Relaxed structures from a DFT study of O on C's site at the Si core of the basal 90° Shockley partial in SiC (P63mc)

They can include metastable forms and reference structures, such as a clean host or a free molecule. Learned potentials proposed many of the starting structures, and made any amorphous part.

The defect in the dipole's cell (C447OSi448, charge +2), relaxed in r2SCAN:
896
Lattice="19.5527 -20.1928 -1.5565 17.7566 20.1928 1.5522 0 0 12.3107" pbc="T T T"
Si 8.976 -2.385 -0.185
C 8.892 -5.502 -0.063
C 17.574 -17.966 -0.011
Si 19.369 -17.341 -0.007
C 19.451 -15.449 -0.009
Si 15.938 -14.794 -0.009
Si 21.242 -14.824 -0.011
C 15.968 -12.906 -0.01
C 21.282 -12.92 -0.013
Si 14.205 -12.273 -0.01
Si 19.511 -12.288 -0.012
Si 24.852 -12.314 -0.02
C 14.204 -10.402 -0.012
C 19.521 -10.395 -0.012
C 24.866 -10.398 -0.015
Si 12.429 -9.787 -0.013
Si 17.742 -9.765 -0.011
Si 23.084 -9.758 -0.013
Si 28.435 -9.773 -0.016
C 12.413 -7.915 -0.019
C 17.723 -7.872 -0.011
C 23.08 -7.841 -0.011
C 28.446 -7.835 -0.009
Si 8.884 -7.349 -0.035
Si 14.172 -7.281 -0.012
Si 19.491 -7.241 -0.01
Si 24.86 -7.207 -0.009
Si 30.246 -7.231 -0.012
C 14.133 -5.405 -0.009
C 19.441 -5.349 -0.01
C 24.837 -5.279 -0.007
C 30.278 -5.309 -0.011
Si 10.646 -4.885 -0.019
Si 5.411 -4.809 -0.021
Si 15.876 -4.748 -0.007
Si 21.202 -4.706 -0.011
Si 26.621 -4.653 0.04
Si 32.103 -4.704 -0.008
C 10.655 -3.055 -0.01
C 5.492 -2.924 -0.018
C 15.777 -2.857 -0.001
C 21.092 -2.807 -0.015
C 32.179 -2.797 -0.012
Si 13.989 -2.254 0.002
Si 3.792 -2.236 0.011
Si 19.264 -2.196 -0.008
Si 24.643 -2.107 -0.011
Si 30.412 -2.131 -0.002
C 13.786 -0.366 0.026
C 19.059 -0.31 -0.005
C 36.008 -0.305 -0.004
C 26.605 -2.638 0.058
C 4.054 -0.344 0.072
Si 5.933 0.244 0.123
Si 11.99 0.229 0.07
Si 27.129 0.621 0.482
Si 9.406 0.204 1.201
C 8.073 -3.026 1.362
Si 25.038 0.557 1.419
C 8.966 2.095 1.413
C 20.227 -17.979 1.535
C 22.116 -15.465 1.53
C 16.802 -15.433 1.529
Si 23.918 -14.852 1.522
Si 18.583 -14.807 1.528
C 13.324 -12.883 1.529
C 18.621 -12.912 1.527
C 23.952 -12.938 1.521
Si 16.856 -12.281 1.527
Si 22.177 -12.296 1.525
C 11.549 -10.409 1.527
C 16.86 -10.398 1.527
C 22.192 -10.393 1.526
C 27.54 -10.41 1.522
Si 9.773 -9.802 1.524
Si 15.084 -9.775 1.527
Si 20.408 -9.762 1.527
Si 25.761 -9.761 1.524
C 9.766 -7.94 1.511
C 15.065 -7.893 1.525
C 20.395 -7.859 1.528
C 25.765 -7.831 1.528
Si 11.531 -7.322 1.526
Si 16.825 -7.256 1.528
Si 22.169 -7.226 1.529
Si 27.551 -7.201 1.534
C 6.258 -5.453 1.516
C 11.511 -5.463 1.529
C 16.776 -5.37 1.53
C 22.126 -5.325 1.528
C 27.563 -5.266 1.545
Si 8.031 -4.874 1.457
Si 13.243 -4.786 1.529
Si 18.528 -4.725 1.53
Si 23.895 -4.673 1.532
Si 29.396 -4.669 1.537
C 2.89 -2.869 1.542
C 13.17 -2.896 1.541
C 18.417 -2.831 1.532
C 23.797 -2.77 1.52
C 29.464 -2.765 1.535
Si 6.374 -2.356 1.526
Si 11.397 -2.31 1.525
Si 16.61 -2.216 1.54
Si 21.941 -2.172 1.527
Si 33.132 -2.179 1.534
C 21.702 -0.288 1.525
C 33.361 -0.286 1.508
Si 19.889 0.334 1.537
Si 35.167 0.336 1.529
Si 29.945 0.397 1.532
C 14.381 2.178 1.549
C 19.721 2.224 1.541
Si 5.181 2.796 1.544
Si 10.751 2.755 1.515
Si 16.15 2.823 1.545
Si 21.457 2.875 1.542
Si 31.86 2.896 1.548
C 5.246 4.698 1.535
C 10.687 4.659 1.53
C 16.066 4.713 1.542
C 21.392 4.756 1.545
C 31.917 4.777 1.545
Si 7.055 5.305 1.508
Si 12.468 5.313 1.539
Si 17.833 5.358 1.542
C 7.076 7.229 1.526
C 12.443 7.225 1.54
C 17.797 7.252 1.543
C 23.116 7.293 1.549
C 28.424 7.325 1.544
Si 10.655 7.847 1.537
Si 16.012 7.869 1.542
Si 21.337 7.896 1.545
Si 26.65 7.925 1.549
C 10.659 9.769 1.541
C 16.008 9.764 1.543
C 21.328 9.77 1.543
C 26.644 9.781 1.539
Si 14.232 10.397 1.543
Si 19.557 10.4 1.543
Si 24.867 10.39 1.54
C 14.254 12.305 1.547
C 19.573 12.289 1.544
C 24.867 12.255 1.535
Si 16.045 12.927 1.547
Si 21.349 12.903 1.542
C 16.1 14.822 1.55
C 21.391 14.783 1.543
Si 17.898 15.45 1.55
Si 27.684 -2.094 1.606
C 11.156 -0.421 1.592
C 1.342 -0.316 1.553
C 16.394 -0.331 1.557
Si 3.152 0.303 1.569
Si 14.569 0.285 1.582
C 3.35 2.195 1.552
C 30.078 2.284 1.56
C 24.898 2.403 1.55
Si 26.645 3.023 1.618
C 26.66 4.86 1.573
Si 23.136 5.421 1.556
Si 28.425 5.467 1.551
C 18.007 17.346 1.556
Si 16.263 17.993 1.554
C 28.166 -0.237 1.706
C 6.745 -0.521 1.759
C 8.278 -0.526 2.472
Si 8.81 -2.356 2.905
Si 8.884 -7.336 3.045
C 8.88 -5.477 3.02
Si 10.62 -4.829 3.049
Si 24.688 -2.117 3.04
C 30.818 -0.254 3.023
C 24.409 -0.233 3
Si 7.941 2.717 2.971
C 7.952 4.641 3.026
C 17.569 -17.965 3.069
Si 19.365 -17.34 3.071
C 19.448 -15.448 3.068
Si 15.948 -14.781 3.069
Si 21.239 -14.822 3.067
C 15.974 -12.898 3.068
C 21.28 -12.919 3.064
Si 14.208 -12.275 3.069
Si 19.51 -12.288 3.066
Si 24.854 -12.315 3.057
C 14.206 -10.404 3.067
C 19.52 -10.395 3.067
C 24.867 -10.399 3.063
Si 12.432 -9.792 3.065
Si 17.741 -9.766 3.067
Si 23.084 -9.758 3.065
Si 28.434 -9.768 3.063
C 12.42 -7.926 3.06
C 17.722 -7.873 3.067
C 23.079 -7.843 3.066
C 28.445 -7.832 3.072
Si 14.175 -7.283 3.063
Si 19.49 -7.242 3.068
Si 24.859 -7.203 3.067
Si 30.24 -7.216 3.076
C 14.136 -5.406 3.064
C 19.44 -5.35 3.069
C 24.837 -5.285 3.065
C 30.268 -5.294 3.084
Si 5.412 -4.815 3.065
Si 15.876 -4.746 3.07
Si 21.201 -4.707 3.068
Si 32.097 -4.704 3.076
Si 26.624 -4.623 3.076
C 5.497 -2.938 3.073
C 10.577 -2.936 3.056
C 15.774 -2.853 3.077
C 21.09 -2.812 3.065
C 32.187 -2.807 3.08
C 26.581 -2.683 3.064
Si 3.787 -2.246 3.081
Si 13.98 -2.247 3.084
Si 19.264 -2.197 3.071
Si 30.426 -2.119 3.079
C 13.701 -0.366 3.139
C 3.971 -0.348 3.111
C 19.05 -0.313 3.069
C 35.998 -0.303 3.08
Si 5.766 0.241 3.147
Si 0.505 0.322 3.096
Si 17.245 0.313 3.084
Si 22.542 0.369 3.051
Si 32.568 0.36 3.058
C 6.066 2.132 3.067
C 11.662 2.12 3.086
C 17.068 2.205 3.081
C 22.348 2.252 3.081
C 32.705 2.252 3.08
C 27.518 2.381 3.146
Si 2.486 2.831 3.094
Si 13.451 2.781 3.089
Si 18.818 2.848 3.078
Si 24.057 2.945 3.108
Si 34.485 2.872 3.079
Si 29.275 3.005 3.095
C 13.376 4.68 3.08
C 18.738 4.733 3.08
C 24.026 4.809 3.102
C 29.296 4.851 3.084
Si 9.757 5.275 3.064
Si 15.154 5.334 3.081
Si 20.493 5.381 3.083
Si 31.069 5.439 3.084
Si 25.775 5.458 3.112
C 9.757 7.206 3.074
C 15.122 7.238 3.081
C 20.461 7.267 3.083
C 25.767 7.317 3.092
Si 7.977 7.857 3.069
Si 13.333 7.856 3.081
Si 18.68 7.882 3.082
Si 23.991 7.915 3.087
Si 29.31 7.924 3.084
C 13.334 9.764 3.083
C 18.672 9.767 3.082
C 23.983 9.776 3.08
Si 11.557 10.408 3.082
Si 16.899 10.399 3.083
Si 22.21 10.397 3.081
C 11.574 12.334 3.088
C 16.921 12.297 3.085
C 22.218 12.274 3.08
Si 13.374 12.942 3.086
Si 18.702 12.919 3.084
Si 23.992 12.873 3.074
C 13.42 14.845 3.089
C 18.756 14.809 3.087
Si 20.542 15.43 3.085
Si 15.232 15.463 3.089
C 15.334 17.362 3.091
Si 18.915 17.98 3.096
Si 11.82 0.219 3.187
Si 27.871 0.575 3.445
Si 8.34 0.214 4.293
C 8.059 -3.005 4.496
Si 29.969 0.54 4.474
C 8.795 2.082 4.502
C 20.225 -17.978 4.609
Si 22.035 -17.359 4.612
C 22.115 -15.463 4.604
C 16.799 -15.436 4.608
Si 23.917 -14.851 4.597
Si 18.581 -14.809 4.608
C 13.32 -12.891 4.608
C 18.62 -12.913 4.606
C 23.952 -12.938 4.596
Si 16.855 -12.281 4.608
Si 22.177 -12.296 4.602
C 11.549 -10.41 4.604
C 16.859 -10.398 4.607
C 22.191 -10.393 4.604
C 27.539 -10.411 4.598
Si 9.774 -9.803 4.599
Si 15.084 -9.774 4.606
Si 20.409 -9.761 4.605
Si 25.761 -9.758 4.602
C 9.767 -7.943 4.584
C 15.064 -7.891 4.604
C 20.396 -7.858 4.606
C 25.763 -7.829 4.606
Si 11.53 -7.32 4.589
Si 16.825 -7.256 4.606
Si 22.17 -7.224 4.606
Si 27.546 -7.186 4.61
C 6.259 -5.459 4.597
C 11.51 -5.457 4.582
C 16.776 -5.37 4.608
C 22.13 -5.322 4.606
C 27.538 -5.244 4.621
Si 8.023 -4.865 4.556
Si 13.25 -4.797 4.603
Si 18.528 -4.726 4.608
Si 23.904 -4.669 4.604
Si 29.344 -4.614 4.607
C 2.892 -2.864 4.622
C 13.184 -2.917 4.612
C 18.418 -2.832 4.611
C 23.818 -2.762 4.594
C 29.34 -2.635 4.604
Si 11.416 -2.364 4.625
Si 6.378 -2.297 4.609
Si 16.613 -2.216 4.615
Si 21.951 -2.17 4.6
Si 33.135 -2.178 4.612
C 1.357 -0.316 4.644
C 16.409 -0.331 4.622
C 21.693 -0.29 4.578
C 33.352 -0.284 4.616
Si 14.595 0.287 4.639
Si 19.886 0.332 4.6
Si 35.158 0.338 4.622
Si 25.113 0.396 4.6
C 3.364 2.19 4.636
C 14.397 2.18 4.622
C 19.716 2.223 4.615
C 24.953 2.29 4.632
C 30.132 2.386 4.623
Si 10.682 2.683 4.598
Si 5.201 2.782 4.628
Si 16.157 2.825 4.62
Si 21.452 2.874 4.617
Si 31.889 2.937 4.62
C 10.653 4.618 4.61
C 5.253 4.688 4.615
C 16.07 4.714 4.619
C 21.389 4.756 4.621
C 31.935 4.806 4.621
Si 7.062 5.292 4.587
Si 12.45 5.293 4.616
Si 17.836 5.359 4.619
Si 23.133 5.428 4.628
Si 28.423 5.453 4.633
C 7.079 7.221 4.604
C 12.435 7.214 4.617
C 17.798 7.253 4.62
C 23.113 7.297 4.625
C 28.424 7.317 4.624
Si 10.652 7.848 4.614
Si 16.013 7.87 4.62
Si 21.336 7.898 4.622
Si 26.651 7.922 4.628
C 10.658 9.77 4.618
C 16.008 9.765 4.621
C 21.327 9.771 4.62
C 26.644 9.778 4.617
Si 14.232 10.4 4.621
Si 19.557 10.4 4.621
Si 24.869 10.392 4.618
C 14.255 12.308 4.624
C 19.572 12.289 4.622
C 24.868 12.259 4.612
Si 16.045 12.928 4.624
Si 21.348 12.902 4.62
C 16.1 14.823 4.627
C 21.39 14.781 4.622
Si 17.897 15.451 4.627
C 18.006 17.35 4.634
Si 16.259 17.994 4.633
Si 27.39 -2.066 4.667
C 6.594 -0.401 4.688
Si 3.18 0.299 4.669
Si 26.661 2.982 4.678
C 26.659 4.836 4.65
C 11.026 -0.534 4.835
C 26.892 -0.233 4.793
C 9.484 -0.554 5.512
Si 8.976 -2.385 5.97
C 17.57 -17.967 6.145
Si 19.367 -17.342 6.149
C 19.45 -15.449 6.147
Si 15.936 -14.795 6.146
Si 21.241 -14.824 6.145
C 15.967 -12.907 6.145
C 21.281 -12.921 6.142
Si 14.204 -12.275 6.145
Si 19.51 -12.288 6.144
Si 24.852 -12.313 6.135
C 14.204 -10.403 6.144
C 19.521 -10.395 6.144
C 24.866 -10.398 6.14
Si 12.429 -9.788 6.142
Si 17.742 -9.766 6.145
Si 23.084 -9.758 6.142
Si 28.435 -9.77 6.137
C 12.413 -7.916 6.137
C 17.723 -7.872 6.145
C 23.078 -7.843 6.144
C 28.445 -7.835 6.143
Si 8.884 -7.349 6.12
Si 14.172 -7.282 6.143
Si 19.491 -7.241 6.145
Si 24.858 -7.203 6.144
Si 30.24 -7.216 6.135
C 8.892 -5.502 6.092
C 14.133 -5.405 6.146
C 19.441 -5.349 6.146
C 24.833 -5.283 6.149
C 30.265 -5.294 6.132
Si 10.646 -4.885 6.136
Si 5.411 -4.809 6.134
Si 15.876 -4.748 6.148
Si 21.203 -4.706 6.144
Si 32.089 -4.696 6.142
C 10.655 -3.055 6.146
C 5.492 -2.924 6.137
C 21.096 -2.808 6.143
C 32.163 -2.786 6.139
Si 19.267 -2.196 6.149
Si 30.381 -2.115 6.123
C 24.229 -0.258 6.102
C 30.614 -0.22 6.092
Si 22.483 0.358 6.125
Si 32.49 0.373 6.132
C 11.688 2.121 6.141
C 22.341 2.251 6.15
Si 7.952 2.721 6.09
C 7.956 4.644 6.125
Si 9.758 5.279 6.144
Si 7.977 7.858 6.145
Si 26.62 -4.625 6.177
C 15.777 -2.857 6.154
C 26.571 -2.683 6.244
Si 13.989 -2.254 6.157
Si 3.792 -2.236 6.167
Si 24.645 -2.112 6.163
C 13.786 -0.366 6.181
C 4.054 -0.344 6.227
C 19.06 -0.311 6.152
C 36.003 -0.304 6.155
Si 11.991 0.229 6.225
Si 0.498 0.324 6.171
Si 17.239 0.313 6.165
C 6.097 2.141 6.184
C 17.066 2.204 6.162
C 32.688 2.254 6.159
C 27.511 2.356 6.229
Si 13.463 2.793 6.152
Si 18.818 2.845 6.157
Si 24.054 2.947 6.151
Si 34.478 2.868 6.161
Si 29.264 2.952 6.177
C 13.381 4.687 6.155
C 18.738 4.731 6.159
C 24.023 4.81 6.158
C 29.289 4.819 6.171
Si 15.157 5.338 6.156
Si 20.493 5.38 6.159
Si 25.777 5.45 6.182
Si 31.061 5.427 6.161
C 9.758 7.208 6.151
C 15.123 7.239 6.157
C 20.461 7.266 6.16
C 25.768 7.312 6.169
Si 13.334 7.855 6.155
Si 18.68 7.882 6.16
Si 23.991 7.913 6.163
Si 29.31 7.923 6.161
C 13.335 9.762 6.157
C 18.672 9.767 6.16
C 23.984 9.775 6.157
Si 11.558 10.407 6.158
Si 16.899 10.399 6.16
Si 22.211 10.396 6.158
C 11.577 12.328 6.162
C 16.921 12.298 6.162
C 22.218 12.273 6.158
Si 13.375 12.942 6.164
Si 18.703 12.92 6.162
Si 23.993 12.87 6.153
C 13.421 14.844 6.168
C 18.756 14.81 6.165
Si 20.543 15.432 6.164
Si 15.232 15.463 6.167
C 15.336 17.363 6.171
Si 18.916 17.981 6.176
Si 5.933 0.244 6.278
Si 27.158 0.547 6.52
Si 9.406 0.204 7.356
C 8.074 -3.026 7.517
Si 25.071 0.553 7.542
Si 8.031 -4.874 7.612
C 8.967 2.095 7.568
C 20.227 -17.98 7.69
C 22.116 -15.465 7.685
C 16.799 -15.436 7.685
Si 23.918 -14.852 7.677
Si 18.581 -14.809 7.684
C 13.321 -12.888 7.685
C 18.62 -12.913 7.683
C 23.952 -12.939 7.676
Si 16.854 -12.282 7.683
Si 22.177 -12.297 7.68
C 11.549 -10.41 7.682
C 16.859 -10.399 7.683
C 22.191 -10.393 7.681
C 27.54 -10.411 7.676
Si 9.773 -9.802 7.679
Si 15.084 -9.776 7.683
Si 20.408 -9.762 7.683
Si 25.761 -9.762 7.678
C 9.766 -7.94 7.666
C 15.065 -7.893 7.681
C 20.395 -7.86 7.684
C 25.764 -7.834 7.682
Si 11.531 -7.322 7.681
Si 16.825 -7.256 7.684
Si 22.168 -7.227 7.682
Si 27.552 -7.205 7.683
C 6.258 -5.453 7.671
C 11.511 -5.463 7.684
C 16.776 -5.371 7.686
C 22.125 -5.326 7.685
C 27.563 -5.275 7.693
Si 13.243 -4.786 7.684
Si 18.528 -4.726 7.685
Si 23.894 -4.675 7.683
Si 29.393 -4.67 7.681
C 2.89 -2.869 7.697
C 13.17 -2.896 7.696
C 18.417 -2.832 7.687
C 23.794 -2.772 7.697
C 29.459 -2.766 7.688
Si 6.375 -2.356 7.681
Si 11.397 -2.31 7.681
Si 16.61 -2.216 7.695
Si 21.94 -2.172 7.688
Si 33.125 -2.177 7.68
Si 27.678 -2.102 7.743
C 11.156 -0.421 7.747
C 1.343 -0.316 7.708
C 16.394 -0.331 7.712
C 21.701 -0.289 7.685
C 33.34 -0.284 7.667
Si 3.153 0.303 7.724
Si 14.569 0.285 7.737
Si 19.889 0.334 7.695
Si 35.156 0.337 7.685
Si 29.909 0.401 7.692
C 3.35 2.195 7.707
C 14.381 2.178 7.704
C 19.721 2.224 7.696
C 30.071 2.286 7.719
C 24.9 2.397 7.706
Si 5.181 2.796 7.7
Si 10.751 2.756 7.67
Si 16.15 2.823 7.7
Si 21.457 2.876 7.689
Si 31.854 2.895 7.702
C 5.246 4.698 7.691
C 10.687 4.659 7.685
C 16.066 4.713 7.697
C 21.392 4.756 7.699
C 26.661 4.845 7.733
C 31.914 4.776 7.701
Si 7.055 5.305 7.663
Si 12.468 5.313 7.694
Si 17.833 5.358 7.697
Si 23.137 5.42 7.701
Si 28.422 5.46 7.705
C 7.076 7.229 7.681
C 12.443 7.225 7.695
C 17.797 7.252 7.698
C 23.115 7.292 7.701
C 28.424 7.321 7.7
Si 10.654 7.848 7.692
Si 16.012 7.869 7.698
Si 21.337 7.896 7.699
Si 26.65 7.923 7.703
C 10.659 9.769 7.695
C 16.008 9.764 7.699
C 21.328 9.77 7.698
C 26.644 9.78 7.694
Si 14.232 10.398 7.698
Si 19.557 10.4 7.698
Si 24.867 10.39 7.695
C 14.255 12.306 7.701
C 19.573 12.289 7.7
C 24.867 12.254 7.69
Si 16.045 12.927 7.701
Si 21.349 12.903 7.697
C 16.099 14.823 7.704
C 21.391 14.783 7.699
Si 17.897 15.45 7.705
C 18.006 17.347 7.712
Si 16.261 17.994 7.709
Si 26.651 2.996 7.753
C 6.746 -0.521 7.914
C 28.112 -0.242 7.923
C 8.278 -0.526 8.627
Si 8.81 -2.356 9.061
Si 7.941 2.717 9.127
C 17.568 -17.966 9.223
Si 19.365 -17.341 9.226
C 19.448 -15.449 9.223
Si 15.943 -14.787 9.224
Si 21.239 -14.823 9.222
C 15.971 -12.902 9.223
C 21.28 -12.92 9.22
Si 14.206 -12.277 9.224
Si 19.509 -12.288 9.222
Si 24.854 -12.316 9.213
C 14.206 -10.406 9.222
C 19.52 -10.395 9.222
C 24.867 -10.399 9.218
Si 12.432 -9.792 9.22
Si 17.741 -9.767 9.222
Si 23.084 -9.76 9.22
Si 28.435 -9.773 9.217
C 12.42 -7.926 9.215
C 17.722 -7.874 9.223
C 23.079 -7.844 9.222
C 28.446 -7.835 9.226
Si 8.884 -7.336 9.201
Si 14.174 -7.283 9.218
Si 19.49 -7.242 9.223
Si 24.859 -7.211 9.219
Si 30.246 -7.231 9.224
C 8.88 -5.477 9.175
C 14.136 -5.406 9.219
C 19.439 -5.351 9.225
C 24.836 -5.289 9.221
C 30.278 -5.31 9.227
Si 5.412 -4.815 9.22
Si 10.62 -4.829 9.204
Si 15.875 -4.746 9.225
Si 21.2 -4.708 9.223
Si 26.622 -4.668 9.206
Si 32.106 -4.708 9.226
C 5.497 -2.938 9.228
C 10.577 -2.936 9.211
C 15.773 -2.853 9.232
C 21.085 -2.813 9.223
C 32.191 -2.808 9.232
C 26.602 -2.686 9.233
Si 3.787 -2.246 9.236
Si 13.98 -2.247 9.24
Si 19.26 -2.198 9.227
Si 24.686 -2.114 9.21
Si 30.438 -2.129 9.206
C 19.049 -0.313 9.226
C 30.775 -0.253 9.197
C 35.997 -0.303 9.232
C 24.453 -0.222 9.163
Si 0.504 0.322 9.25
Si 17.243 0.313 9.24
Si 22.539 0.377 9.199
Si 32.548 0.36 9.219
C 6.067 2.132 9.223
C 11.661 2.12 9.241
C 17.069 2.205 9.236
C 32.696 2.249 9.237
C 22.347 2.257 9.234
Si 2.486 2.831 9.249
Si 13.451 2.781 9.244
Si 18.818 2.849 9.232
Si 34.48 2.869 9.235
Si 24.047 2.966 9.24
C 7.953 4.641 9.181
C 13.376 4.68 9.235
C 18.738 4.733 9.235
C 29.288 4.839 9.243
Si 9.757 5.275 9.219
Si 15.154 5.335 9.237
Si 20.493 5.382 9.236
Si 31.065 5.433 9.239
C 9.757 7.206 9.229
C 15.122 7.238 9.237
C 20.461 7.267 9.237
C 25.767 7.318 9.246
Si 7.978 7.857 9.223
Si 13.333 7.856 9.236
Si 18.68 7.882 9.236
Si 23.99 7.915 9.24
Si 29.309 7.923 9.238
C 13.334 9.764 9.237
C 18.672 9.767 9.237
C 23.983 9.776 9.235
Si 11.557 10.408 9.233
Si 16.899 10.399 9.237
Si 22.21 10.397 9.236
C 11.574 12.335 9.235
C 16.921 12.297 9.239
C 22.218 12.274 9.236
Si 13.374 12.943 9.237
Si 18.702 12.92 9.239
Si 23.992 12.873 9.229
C 13.418 14.847 9.238
C 18.756 14.809 9.242
Si 20.542 15.43 9.24
Si 15.231 15.464 9.241
C 15.33 17.365 9.244
C 13.701 -0.366 9.294
C 3.972 -0.348 9.266
Si 5.766 0.241 9.302
Si 11.82 0.219 9.342
C 27.505 2.351 9.318
Si 29.271 2.994 9.252
C 24.022 4.821 9.252
Si 25.775 5.46 9.259
Si 18.914 17.98 9.251
Si 27.837 0.559 9.62
Si 8.34 0.214 10.449
C 9.767 -7.942 10.739
Si 11.53 -7.32 10.745
C 11.51 -5.457 10.737
Si 8.023 -4.865 10.711
C 8.059 -3.005 10.651
C 23.817 -2.762 10.749
C 21.7 -0.288 10.732
Si 25.019 0.498 10.747
Si 29.946 0.502 10.683
C 8.795 2.082 10.658
Si 7.062 5.291 10.743
C 20.226 -17.978 10.764
Si 22.036 -17.359 10.767
C 22.116 -15.463 10.759
C 16.798 -15.437 10.763
Si 23.917 -14.851 10.752
Si 18.581 -14.81 10.763
C 13.319 -12.892 10.764
C 18.62 -12.914 10.761
C 23.952 -12.938 10.752
Si 16.854 -12.282 10.762
Si 22.177 -12.297 10.757
C 11.549 -10.409 10.759
C 16.859 -10.399 10.762
C 22.191 -10.393 10.759
C 27.54 -10.412 10.754
Si 9.773 -9.803 10.754
Si 15.084 -9.774 10.76
Si 20.409 -9.762 10.76
Si 25.761 -9.763 10.757
C 15.064 -7.891 10.759
C 20.396 -7.858 10.761
C 25.764 -7.829 10.761
Si 16.825 -7.256 10.761
Si 22.171 -7.225 10.761
Si 27.55 -7.206 10.766
C 6.259 -5.459 10.753
C 16.775 -5.37 10.763
C 22.132 -5.322 10.761
C 27.55 -5.236 10.776
Si 13.25 -4.797 10.758
Si 18.527 -4.726 10.764
Si 23.903 -4.671 10.758
Si 29.395 -4.687 10.763
C 2.892 -2.864 10.777
C 13.184 -2.917 10.768
C 18.415 -2.832 10.766
C 29.406 -2.698 10.762
Si 27.544 -2.489 10.797
Si 11.416 -2.363 10.781
Si 6.378 -2.297 10.764
Si 16.61 -2.216 10.771
Si 21.942 -2.17 10.754
Si 33.14 -2.18 10.766
C 6.594 -0.401 10.844
C 1.358 -0.316 10.797
C 16.407 -0.33 10.778
C 33.355 -0.287 10.764
Si 3.18 0.299 10.823
Si 14.594 0.287 10.795
Si 19.884 0.334 10.755
Si 35.161 0.336 10.774
C 3.365 2.189 10.791
C 14.397 2.18 10.778
C 19.717 2.224 10.77
C 24.928 2.339 10.787
C 30.115 2.356 10.783
Si 10.682 2.683 10.754
Si 5.201 2.781 10.783
Si 16.157 2.826 10.775
Si 21.45 2.878 10.771
Si 31.88 2.924 10.777
Si 26.652 3.002 10.833
C 10.654 4.618 10.765
C 5.253 4.688 10.771
C 16.071 4.714 10.774
C 21.389 4.758 10.776
C 26.655 4.844 10.805
C 31.927 4.795 10.777
Si 12.451 5.293 10.771
Si 17.836 5.36 10.774
Si 23.13 5.434 10.781
Si 28.423 5.455 10.79
C 7.079 7.221 10.759
C 12.435 7.214 10.772
C 17.799 7.253 10.775
C 23.112 7.301 10.779
C 28.423 7.317 10.78
Si 10.653 7.848 10.769
Si 16.013 7.87 10.775
Si 21.335 7.899 10.777
Si 26.65 7.924 10.782
C 10.659 9.769 10.772
C 16.008 9.765 10.776
C 21.326 9.773 10.775
C 26.644 9.779 10.771
Si 14.232 10.399 10.775
Si 19.556 10.4 10.776
Si 24.868 10.392 10.773
C 14.254 12.308 10.777
C 19.572 12.289 10.777
C 24.868 12.259 10.767
Si 16.045 12.928 10.778
Si 21.348 12.902 10.775
C 16.099 14.824 10.78
C 21.39 14.782 10.777
Si 17.897 15.451 10.782
C 18.005 17.35 10.788
Si 16.258 17.994 10.786
O 26.723 0.035 10.938
C 11.026 -0.534 10.99
C 9.484 -0.554 11.668
C 24.255 -0.243 12.242
Si 7.952 2.721 12.246
C 30.653 -0.24 12.254
Si 0.5 0.323 12.324
Si 17.238 0.313 12.32
Si 22.477 0.364 12.281
Si 32.512 0.366 12.287
C 6.097 2.141 12.339
C 11.688 2.121 12.296
C 17.066 2.205 12.317
C 32.69 2.25 12.314
C 22.338 2.255 12.307
Si 13.463 2.793 12.308
Si 18.818 2.846 12.313
Si 34.48 2.867 12.316
Si 24.039 2.972 12.319
Si 29.269 2.953 12.338
C 7.956 4.645 12.28
C 13.381 4.687 12.31
C 18.738 4.731 12.314
C 24.019 4.824 12.317
C 29.287 4.817 12.326
Si 9.758 5.279 12.299
Si 15.158 5.338 12.311
Si 20.494 5.381 12.316
Si 31.061 5.426 12.318
Si 25.773 5.461 12.338
C 9.758 7.208 12.307
C 15.124 7.239 12.313
C 20.462 7.267 12.316
C 25.767 7.319 12.323
Si 7.978 7.856 12.301
Si 13.334 7.855 12.31
Si 18.68 7.882 12.315
Si 23.989 7.915 12.319
Si 29.31 7.925 12.316
C 13.336 9.762 12.313
C 18.672 9.767 12.315
C 23.983 9.776 12.313
Si 11.559 10.403 12.313
Si 16.899 10.399 12.315
Si 22.21 10.397 12.314
C 11.579 12.324 12.317
C 16.92 12.298 12.317
C 22.218 12.274 12.313
Si 13.377 12.939 12.318
Si 18.702 12.92 12.317
Si 23.992 12.87 12.308
C 13.425 14.842 12.322
C 18.756 14.81 12.319
Si 20.543 15.432 12.319
Si 15.236 15.462 12.321
C 15.339 17.361 12.326
Si 18.916 17.981 12.331
C 27.503 2.365 12.382
